Relaxed structures: P42/mnm FeF2(110) on P42/mnm SnO2(110)

1 cell of FeF2(110) on 1 of SnO2(110), with [001] along [001]; the film is strained by +2.9% and −3.8% in the plane and +1.4% along its normal. The learned potential PET-MAD placed the film on the substrate, for up to three pairs of terminations. DFT then relaxed up to 6 Å on each side of the interface, with the rest of the substrate held and the rest of the film rigid, and the same atoms of each slab alone.

The interface (28 F, 14 Fe, 24 O and 12 Sn atoms), relaxed in r2SCAN+rVV10:
78
Lattice="3.2048 0 0 0 6.7203 0 0 0 56" pbc="T T F"
O 3.204 0 6.772
O 1.602 2.111 7.945
O 1.602 4.6 7.943
Sn 1.602 6.716 7.938
Sn 3.204 3.356 8.208
O 0.001 6.716 9.385
O 3.204 3.359 10.201
Sn 0 6.718 11.432
O 1.603 1.313 11.478
Sn 1.602 3.358 11.521
O 1.602 5.403 11.48
O 0 3.36 12.778
O 0 0 13.525
Sn 1.602 0 14.832
O 1.602 2.054 14.832
Sn 0 3.36 14.832
O 1.602 4.666 14.832
O 0 0 16.138
O 0 3.36 16.886
Sn 0 0 18.192
O 1.602 1.306 18.192
Sn 1.602 3.36 18.192
O 1.602 5.414 18.192
O 0 3.36 19.498
O 0 0 20.246
Sn 1.602 0.001 21.518
Sn 0 3.361 21.549
O 1.602 2.053 21.567
O 1.602 4.67 21.565
O 0 0 22.834
O 3.203 3.366 23.617
Sn 0 0.005 24.843
Sn 1.601 3.365 24.932
O 1.602 1.295 24.962
O 1.602 5.436 24.968
O 3.203 3.365 26.229
F 3.204 0.012 26.938
Fe 3.202 3.372 28.145
Fe 1.602 0.013 28.276
F 1.6 1.987 28.295
F 1.6 4.758 28.291
F 3.204 0.013 29.597
F 3.203 3.378 30.151
F 1.602 1.379 31.541
Fe 1.601 3.376 31.481
F 1.602 5.373 31.543
Fe 0 0.016 31.554
F 3.203 3.377 32.831
F 3.204 0.017 33.536
Fe 1.601 0.017 34.839
F 1.601 2.068 34.837
Fe 3.204 3.377 34.839
F 1.601 4.686 34.842
F 3.203 0.017 36.142
F 3.204 3.377 36.846
Fe 3.204 0.017 38.15
Fe 1.601 3.377 38.149
F 1.601 5.428 38.147
F 1.601 1.326 38.153
F 3.203 3.377 39.452
F 3.204 0.017 40.157
Fe 1.601 0.017 41.46
F 1.601 2.068 41.458
Fe 3.204 3.377 41.46
F 1.601 4.686 41.463
F 3.203 0.017 42.763
F 3.204 3.377 43.468
F 1.6 1.344 44.742
Fe 1.602 3.376 44.709
F 1.601 5.409 44.743
Fe 3.202 0.016 44.785
F 0 3.375 46.002
F 3.203 0.022 46.763
Fe 0.005 3.379 47.961
Fe 1.608 0.017 48.184
F 1.608 2.148 48.16
F 1.606 4.609 48.154
F 0.006 0.017 49.286

The strained slab of P42/mnm FeF2(110) alone (28 F and 14 Fe atoms), relaxed in r2SCAN+rVV10:
42
Lattice="3.2048 0 0 0 6.7203 0 0 0 35.84" pbc="T T F"
F 0.004 0.017 6.763
Fe 1.602 0.019 7.882
F 1.606 2.139 7.866
F 1.598 4.62 7.87
Fe 0 3.379 8.014
F 3.197 0.021 9.315
F 3.201 3.376 10.008
Fe 3.199 0.017 11.301
F 1.596 1.373 11.318
Fe 1.598 3.377 11.313
F 1.596 5.381 11.318
F 3.2 3.378 12.601
F 3.201 0.018 13.306
Fe 1.598 0.017 14.609
F 1.599 2.069 14.607
Fe 3.201 3.378 14.609
F 1.598 4.686 14.613
F 3.2 0.018 15.912
F 3.201 3.378 16.617
Fe 3.201 0.018 17.92
F 1.598 1.326 17.923
Fe 1.598 3.377 17.92
F 1.599 5.429 17.918
F 3.2 3.378 19.223
F 3.201 0.018 19.927
Fe 1.598 0.017 21.23
F 1.599 2.069 21.229
Fe 3.201 3.378 21.231
F 1.598 4.686 21.234
F 3.2 0.018 22.533
F 3.201 3.378 23.238
F 1.597 1.345 24.513
Fe 1.6 3.376 24.479
F 1.598 5.41 24.513
Fe 3.199 0.017 24.556
F 3.202 3.376 25.772
F 3.2 0.023 26.534
Fe 0.002 3.38 27.732
F 1.605 2.149 27.931
F 1.603 4.61 27.924
Fe 1.605 0.018 27.955
F 0.003 0.018 29.057
